Relaxed structures: R-3m RbLuS2(10-11) on Fd-3m Si(100)

4 cells of RbLuS2(10-11) on 8 of Si(100), with [1-210] along [011]; the film is strained by −0.1% and −2.7% in the plane and +0.8% along its normal. The learned potential PET-MAD placed the film on the substrate, for up to three pairs of terminations. DFT then relaxed up to 6 Å on each side of the interface, with the rest of the substrate held and the rest of the film rigid, and the same atoms of each slab alone.

The interface (16 H, 24 Lu, 24 Rb, 48 S and 136 Si atoms), relaxed in r2SCAN+rVV10:
248
Lattice="-7.6806 0 0 -3.8403 -15.3612 0 0 0 60.48" pbc="T T F"
H -9.598 -13.702 7.879
H -5.758 -13.702 7.879
H -9.598 -9.861 7.879
H -5.758 -9.861 7.879
H -5.758 -6.021 7.879
H -1.918 -6.021 7.879
H -5.758 -2.181 7.879
H -1.918 -2.181 7.879
H -9.606 -11.671 9.029
H -5.766 -11.671 9.029
H -9.606 -7.83 9.029
H -5.766 -7.83 9.029
H -5.766 -3.99 9.029
H -1.926 -3.99 9.029
H -5.766 -0.15 9.029
H -1.926 -0.15 9.029
Si -9.601 -13.138 9.252
Si -5.761 -13.138 9.252
Si -9.601 -9.298 9.252
Si -5.761 -9.298 9.252
Si -5.761 -5.457 9.252
Si -1.92 -5.457 9.252
Si -5.761 -1.617 9.252
Si -1.92 -1.617 9.252
Si -7.682 -13.466 10.544
Si -3.842 -13.466 10.544
Si -7.682 -9.625 10.544
Si -3.842 -9.625 10.544
Si -7.682 -5.785 10.544
Si -3.842 -5.785 10.544
Si -7.682 -1.945 10.544
Si -3.842 -1.945 10.544
Si -7.68 -11.543 11.9
Si -3.84 -11.543 11.9
Si -7.68 -7.703 11.9
Si -3.84 -7.703 11.9
Si -7.68 -3.863 11.9
Si -3.84 -3.863 11.9
Si -7.68 -0.022 11.9
Si -3.84 -0.022 11.9
Si -9.601 -15.359 13.256
Si -5.761 -15.359 13.256
Si -9.601 -11.519 13.256
Si -5.761 -11.519 13.256
Si -5.761 -7.679 13.256
Si -1.921 -7.679 13.256
Si -5.761 -3.838 13.256
Si -1.921 -3.838 13.256
Si -9.601 -13.441 14.611
Si -5.76 -13.441 14.611
Si -9.601 -9.601 14.611
Si -5.76 -9.601 14.611
Si -5.76 -5.76 14.611
Si -1.92 -5.76 14.611
Si -5.76 -1.92 14.611
Si -1.92 -1.92 14.611
Si -7.681 -13.441 15.969
Si -3.84 -13.441 15.969
Si -7.681 -9.601 15.969
Si -3.84 -9.601 15.969
Si -7.681 -5.76 15.969
Si -3.84 -5.76 15.969
Si -7.681 -1.92 15.969
Si -3.84 -1.92 15.969
Si -7.681 -11.521 17.326
Si -3.84 -11.521 17.326
Si -7.681 -7.681 17.326
Si -3.84 -7.681 17.326
Si -7.681 -3.84 17.326
Si -3.84 -3.84 17.326
Si -3.84 0 17.326
Si 0 0 17.326
Si -9.601 -11.521 18.684
Si -5.76 -11.521 18.684
Si -5.76 -7.681 18.684
Si -1.92 -7.681 18.684
Si -5.76 -3.84 18.684
Si -1.92 -3.84 18.684
Si -5.76 0 18.684
Si -1.92 0 18.684
Si -9.601 -13.441 20.042
Si -5.76 -13.441 20.042
Si -9.601 -9.601 20.042
Si -5.76 -9.601 20.042
Si -5.76 -5.76 20.042
Si -1.92 -5.76 20.042
Si -5.76 -1.92 20.042
Si -1.92 -1.92 20.042
Si -7.681 -13.441 21.4
Si -3.84 -13.441 21.4
Si -7.681 -9.601 21.4
Si -3.84 -9.601 21.4
Si -7.681 -5.76 21.4
Si -3.84 -5.76 21.4
Si -7.681 -1.92 21.4
Si -3.84 -1.92 21.4
Si -7.681 -11.521 22.757
Si -3.84 -11.521 22.757
Si -7.681 -7.681 22.757
Si -3.84 -7.681 22.757
Si -7.681 -3.84 22.757
Si -3.84 -3.84 22.757
Si -3.84 0 22.757
Si 0 0 22.757
Si -9.601 -11.521 24.115
Si -5.76 -11.521 24.115
Si -5.76 -7.681 24.115
Si -1.92 -7.681 24.115
Si -5.76 -3.84 24.115
Si -1.92 -3.84 24.115
Si -5.76 0 24.115
Si -1.92 0 24.115
Si -9.601 -13.441 25.473
Si -5.76 -13.441 25.473
Si -9.601 -9.601 25.473
Si -5.76 -9.601 25.473
Si -5.76 -5.76 25.473
Si -1.92 -5.76 25.473
Si -5.76 -1.92 25.473
Si -1.92 -1.92 25.473
Si -7.671 -13.425 26.77
Si -3.82 -9.703 26.831
Si -7.682 -9.543 26.827
Si -3.841 -5.84 26.833
Si -7.701 -5.654 26.846
Si -3.85 -1.962 26.772
Si -3.831 -13.435 26.917
Si -7.688 -1.924 26.898
Si -3.842 -0.013 28.025
Si -7.541 -11.506 28.114
Si -7.726 -7.57 28.14
Si -3.98 -3.882 28.122
Si -3.811 -7.814 28.155
Si -7.674 -0.011 28.28
Si -3.694 -11.524 28.363
Si -7.827 -3.802 28.37
Si -5.789 -7.765 29.409
Si -2.04 -0.143 29.484
Si -5.638 -0.021 29.504
Si -5.728 -11.411 29.617
Si -9.583 -7.752 29.578
Si -5.789 -3.725 29.628
Si -9.271 -11.432 29.663
Si -2.257 -3.776 29.674
Si -8.629 -13.518 30.718
Si -6.199 -13.524 30.658
Si -2.864 -5.887 30.735
Si -5.313 -5.846 30.651
Si -8.682 -9.496 30.992
Si -6.171 -9.46 30.994
Si -5.332 -1.785 31.013
Si -2.838 -1.832 31.012
Rb -3.535 -11.417 32.164
Rb -7.997 -3.738 32.162
S -5.197 -13.988 32.62
S -6.291 -6.246 32.641
S -8.892 -13.878 32.872
S -2.586 -6.274 32.877
Lu -8.469 -8.119 33.556
Lu -6.759 -0.351 33.619
Lu -3.011 -0.414 33.614
Lu -4.69 -8 33.705
S -6.584 -9.54 34.643
S -2.78 -9.541 34.598
S -4.909 -1.874 34.641
S -0.995 -1.838 34.591
Rb -4.816 -12.072 35.325
Rb -8.523 -11.979 35.299
Rb -6.693 -4.382 35.345
Rb -2.937 -4.295 35.269
S -10.57 -14.527 36.043
S -8.591 -6.872 36.04
S -6.729 -14.565 36.081
S -4.745 -6.852 36.103
Lu -0.96 -0.762 37.048
Lu -6.687 -8.441 37.053
Lu -2.826 -8.446 37.053
Lu -4.803 -0.761 37.051
S -8.619 -10.062 37.967
S -4.779 -10.062 37.967
S -6.699 -2.381 37.967
S -2.859 -2.381 37.967
Rb -10.54 -12.55 38.741
Rb -6.699 -12.55 38.741
Rb -8.619 -4.87 38.741
Rb -4.779 -4.87 38.741
S -8.619 -15.039 39.516
S -4.779 -15.039 39.516
S -6.699 -7.359 39.516
S -2.859 -7.359 39.516
Lu -8.619 -8.964 40.445
Lu -4.779 -8.964 40.445
Lu -6.699 -1.283 40.445
Lu -2.859 -1.283 40.445
S -6.699 -10.569 41.374
S -2.859 -10.569 41.374
S -4.779 -2.888 41.374
S -0.939 -2.888 41.374
Rb -8.619 -13.057 42.149
Rb -4.779 -13.057 42.149
Rb -6.699 -5.377 42.149
Rb -2.859 -5.377 42.149
S -8.619 -7.865 42.924
S -4.779 -7.865 42.924
S -6.699 -0.185 42.924
S -2.859 -0.185 42.924
Lu -6.699 -9.471 43.853
Lu -2.859 -9.471 43.853
Lu -4.779 -1.79 43.853
Lu -0.939 -1.79 43.853
S -8.619 -11.076 44.782
S -4.779 -11.076 44.782
S -6.699 -3.395 44.782
S -2.859 -3.395 44.782
Rb -10.54 -13.564 45.557
Rb -6.699 -13.564 45.557
Rb -8.619 -5.883 45.557
Rb -4.779 -5.883 45.557
S -6.699 -8.372 46.332
S -2.859 -8.372 46.332
S -4.779 -0.692 46.332
S -0.939 -0.692 46.332
Lu -8.617 -9.969 47.258
Lu -4.779 -9.981 47.26
Lu -6.697 -2.289 47.258
Lu -2.859 -2.3 47.26
S -10.528 -11.685 48.079
S -6.707 -11.678 48.086
S -8.608 -4.004 48.079
S -4.787 -3.997 48.086
Rb -8.574 -14.181 49.135
Rb -4.817 -14.204 49.093
Rb -6.653 -6.501 49.135
Rb -2.897 -6.524 49.093
S -8.609 -8.974 49.827
S -4.79 -9.02 49.794
S -6.689 -1.293 49.827
S -2.87 -1.339 49.794
Lu -6.689 -10.791 50.511
Lu -2.87 -10.757 50.483
Lu -4.769 -3.11 50.511
Lu -0.95 -3.076 50.483
S -4.759 -12.132 51.584
S -8.642 -12.049 51.648
S -2.839 -4.452 51.584
S -6.721 -4.369 51.648
Rb -10.526 -14.443 52.604
Rb -8.605 -6.763 52.604

The strained slab of R-3m RbLuS2(10-11) alone (24 Lu, 24 Rb and 48 S atoms), relaxed in r2SCAN+rVV10:
96
Lattice="-7.6806 0 0 -3.8403 -15.3612 0 0 0 34.56" pbc="T T F"
Rb -10.556 -11.757 6.779
Rb -8.636 -4.076 6.78
S -8.634 -14.057 7.84
S -4.764 -14.106 7.8
S -6.714 -6.378 7.84
S -2.844 -6.425 7.8
Lu -4.787 -7.694 8.945
Lu -2.867 -0.013 8.945
Lu -8.611 -7.721 8.966
Lu -6.691 -0.041 8.966
S -2.867 -9.492 9.61
S -0.947 -1.811 9.61
S -6.69 -9.439 9.67
S -4.77 -1.758 9.669
Rb -8.574 -11.951 10.331
Rb -4.827 -11.963 10.297
Rb -6.654 -4.27 10.329
Rb -2.907 -4.283 10.297
S -10.552 -14.469 11.358
S -6.689 -14.476 11.354
S -8.632 -6.789 11.358
S -4.769 -6.795 11.354
Lu -6.7 -8.475 12.192
Lu -2.861 -8.489 12.192
Lu -4.78 -0.794 12.192
Lu -0.94 -0.808 12.192
S -8.621 -10.083 13.104
S -4.78 -10.083 13.104
S -6.701 -2.403 13.104
S -2.86 -2.403 13.104
Rb -10.541 -12.572 13.878
Rb -6.701 -12.572 13.878
Rb -8.621 -4.891 13.878
Rb -4.78 -4.891 13.878
S -8.62 -15.06 14.653
S -4.78 -15.06 14.653
S -6.7 -7.38 14.653
S -2.86 -7.38 14.653
Lu -8.621 -8.985 15.582
Lu -4.78 -8.985 15.582
Lu -6.7 -1.304 15.582
Lu -2.86 -1.304 15.582
S -6.701 -10.59 16.512
S -2.86 -10.59 16.512
S -4.78 -2.909 16.512
S -0.94 -2.909 16.512
Rb -8.621 -13.078 17.286
Rb -4.78 -13.078 17.286
Rb -6.701 -5.398 17.286
Rb -2.86 -5.398 17.286
S -8.62 -7.887 18.061
S -4.78 -7.887 18.061
S -6.7 -0.206 18.061
S -2.86 -0.206 18.061
Lu -6.701 -9.492 18.99
Lu -2.86 -9.492 18.99
Lu -4.78 -1.811 18.99
Lu -0.94 -1.811 18.99
S -8.621 -11.097 19.919
S -4.78 -11.097 19.919
S -6.701 -3.416 19.919
S -2.86 -3.416 19.919
Rb -10.541 -13.585 20.694
Rb -6.701 -13.585 20.694
Rb -8.621 -5.905 20.694
Rb -4.78 -5.905 20.694
S -6.7 -8.393 21.469
S -2.86 -8.393 21.469
S -4.78 -0.713 21.469
S -0.94 -0.713 21.469
Lu -8.619 -9.991 22.396
Lu -4.781 -10.002 22.398
Lu -6.699 -2.31 22.396
Lu -2.861 -2.322 22.398
S -10.53 -11.706 23.217
S -6.709 -11.699 23.224
S -8.61 -4.025 23.217
S -4.789 -4.019 23.224
Rb -4.819 -14.226 24.23
Rb -2.899 -6.545 24.23
Rb -8.575 -14.202 24.272
Rb -6.655 -6.522 24.272
S -4.792 -9.041 24.931
S -2.871 -1.36 24.931
S -8.61 -8.995 24.964
S -6.69 -1.314 24.964
Lu -6.69 -10.812 25.648
Lu -2.871 -10.778 25.62
Lu -4.77 -3.132 25.648
Lu -0.951 -3.097 25.62
S -4.76 -12.154 26.722
S -2.84 -4.473 26.722
S -8.643 -12.07 26.785
S -6.723 -4.39 26.785
Rb -10.527 -14.464 27.741
Rb -8.607 -6.784 27.741
